Relaxed surfaces of Ni2Ga (C2/m)

Miller indices refer to the conventional cell with roughly a = 7.5 Å, b = 3.7 Å, c = 5.0 Å, beta = 101.7°. A slab's termination, or an adsorbate's site, needn't be the most stable one. Unless it was free, the lattice is the bulk crystal's, which may come from another functional.

A (310) slab (8 Ga and 16 Ni atoms), relaxed in RPBE:
24
Lattice="5.1236 0 0 0.8802 6.7825 0 0 0 20.4338" pbc="T T F"
Ga 2.194 1.517 6.847
Ga 4.697 5.855 7.003
Ni 4.791 1.397 7.14
Ni 0.837 3.692 7.096
Ni 2.129 5.985 7.109
Ni 3.413 3.641 7.225
Ni 1.225 2.278 9.101
Ga 2.151 4.571 9.124
Ni 4.795 4.508 9.195
Ni 3.45 6.778 9.175
Ni 5.996 6.781 9.16
Ga 3.828 2.189 9.267
Ga 1.295 0.908 11.167
Ni 1.209 5.371 11.239
Ni 3.899 0.819 11.333
Ni 2.554 3.102 11.259
Ni 5.131 3.098 11.274
Ga 3.852 5.308 11.31
Ni 2.591 6.239 13.209
Ni 0.333 1.7 13.294
Ni 3.875 3.894 13.325
Ni 5.166 6.188 13.338
Ga 1.307 4.025 13.431
Ga 2.93 1.58 13.587

A (310) slab with H added as an adsorbate (8 Ga, 1 H and 16 Ni atoms), relaxed in RPBE with the first 12 atoms held:
25
Lattice="5.1236 0 0 0.8802 6.7825 0 0 0 20.4338" pbc="T T F"
Ga 2.194 1.517 5.597
Ni 0.837 3.692 5.846
Ga 4.697 5.855 5.753
Ni 4.791 1.397 5.89
Ni 2.129 5.985 5.859
Ni 3.413 3.641 5.975
Ni 1.225 2.278 7.851
Ni 4.795 4.508 7.945
Ga 2.151 4.571 7.874
Ni 3.45 6.778 7.925
Ni 5.996 6.781 7.91
Ga 3.828 2.189 8.017
Ga 1.3 0.897 9.92
Ni 2.548 3.102 10.011
Ni 5.122 3.101 10.016
Ni 1.212 5.378 10.001
Ni 3.9 0.811 10.077
Ga 3.847 5.307 10.055
Ni 0.343 1.683 12.033
Ni 2.602 6.223 12.022
Ni 3.875 3.919 12.096
Ni 5.148 6.191 12.143
Ga 1.291 4.013 12.154
Ga 2.933 1.613 12.303
H 3.844 5.418 12.946

A (310) slab with H added as an adsorbate (8 Ga, 1 H and 16 Ni atoms), relaxed in RPBE with the first 12 atoms held:
25
Lattice="5.1236 0 0 0.8802 6.7825 0 0 0 20.4338" pbc="T T F"
Ga 2.194 1.517 5.597
Ni 0.837 3.692 5.846
Ga 4.697 5.855 5.753
Ni 4.791 1.397 5.89
Ni 2.129 5.985 5.859
Ni 3.413 3.641 5.975
Ni 1.225 2.278 7.851
Ni 4.795 4.508 7.945
Ga 2.151 4.571 7.874
Ni 3.45 6.778 7.925
Ni 5.996 6.781 7.91
Ga 3.828 2.189 8.017
Ga 1.289 0.9 9.907
Ni 2.554 3.093 10.015
Ni 5.138 3.093 10.027
Ni 1.215 5.369 9.981
Ni 3.89 0.809 10.071
Ga 3.853 5.31 10.073
Ni 2.634 6.265 12.012
Ni 0.386 1.711 12.064
Ni 3.903 3.929 12.08
Ni 5.189 6.2 12.142
Ga 1.332 4.033 12.164
Ga 2.992 1.624 12.307
H 0.485 0.228 12.896

A (310) slab with CH3 added as an adsorbate (1 C, 8 Ga, 3 H and 16 Ni atoms), relaxed in RPBE with the first 12 atoms held:
28
Lattice="5.1236 0 0 0.8802 6.7825 0 0 0 20.4338" pbc="T T F"
Ga 2.194 1.517 5.597
Ni 0.837 3.692 5.846
Ga 4.697 5.855 5.753
Ni 4.791 1.397 5.89
Ni 2.129 5.985 5.859
Ni 3.413 3.641 5.975
Ni 1.225 2.278 7.851
Ni 4.795 4.508 7.945
Ga 2.151 4.571 7.874
Ni 3.45 6.778 7.925
Ni 5.996 6.781 7.91
Ga 3.828 2.189 8.017
Ga 1.311 0.892 9.921
Ni 2.556 3.1 9.994
Ni 5.11 3.097 10.016
Ni 1.214 5.399 10
Ni 3.917 0.795 10.069
Ga 3.849 5.297 10.086
Ni 0.335 1.651 12.029
Ga 1.263 3.972 12.058
Ni 2.583 6.179 12.067
Ga 2.92 1.614 12.23
Ni 3.844 3.915 12.154
Ni 5.105 6.162 12.177
C 3.855 5.392 13.749
H 3.851 4.357 14.169
H 2.966 5.901 14.173
H 4.746 5.888 14.202

A (310) slab with CH3 added as an adsorbate (1 C, 8 Ga, 3 H and 16 Ni atoms), relaxed in RPBE with the first 12 atoms held:
28
Lattice="5.1236 0 0 0.8802 6.7825 0 0 0 20.4338" pbc="T T F"
Ga 2.194 1.517 5.597
Ni 0.837 3.692 5.846
Ga 4.697 5.855 5.753
Ni 4.791 1.397 5.89
Ni 2.129 5.985 5.859
Ni 3.413 3.641 5.975
Ni 1.225 2.278 7.851
Ni 4.795 4.508 7.945
Ga 2.151 4.571 7.874
Ni 3.45 6.778 7.925
Ni 5.996 6.781 7.91
Ga 3.828 2.189 8.017
Ni 3.923 0.774 10.026
Ga 1.325 0.924 9.99
Ni 5.229 3.116 10.016
Ni 2.614 3.155 9.987
Ga 3.834 5.348 10.033
Ni 1.192 5.388 10.028
Ga 3.894 2.224 12.037
Ni 0.059 0.045 12.138
Ni 2.567 0.038 12.094
Ni 1.304 2.275 12.133
Ni 4.809 4.523 12.076
Ga 2.212 4.595 12.227
C 1.308 0.814 13.74
H 0.409 0.308 14.164
H 2.19 0.305 14.182
H 1.295 1.84 14.174

A (310) slab with CH3 added as an adsorbate (1 C, 8 Ga, 3 H and 16 Ni atoms), relaxed in RPBE with the first 12 atoms held:
28
Lattice="5.1236 0 0 0.8802 6.7825 0 0 0 20.4338" pbc="T T F"
Ga 2.194 1.517 5.597
Ni 0.837 3.692 5.846
Ga 4.697 5.855 5.753
Ni 4.791 1.397 5.89
Ni 2.129 5.985 5.859
Ni 3.413 3.641 5.975
Ni 1.225 2.278 7.851
Ni 4.795 4.508 7.945
Ga 2.151 4.571 7.874
Ni 3.45 6.778 7.925
Ni 5.996 6.781 7.91
Ga 3.828 2.189 8.017
Ga 1.281 0.9 9.919
Ni 2.558 3.104 9.983
Ni 5.139 3.078 10.042
Ni 1.215 5.377 9.986
Ni 3.895 0.79 10.055
Ga 3.85 5.316 10.09
Ni 2.613 6.289 12.046
Ni 0.386 1.701 12.118
Ni 3.889 3.948 12.085
Ga 1.317 4.023 12.101
Ga 2.994 1.675 12.183
Ni 5.198 6.227 12.171
C 0.455 0.205 13.724
H 5.571 6.429 14.122
H 2.23 6.467 14.13
H 0.43 1.2 14.214
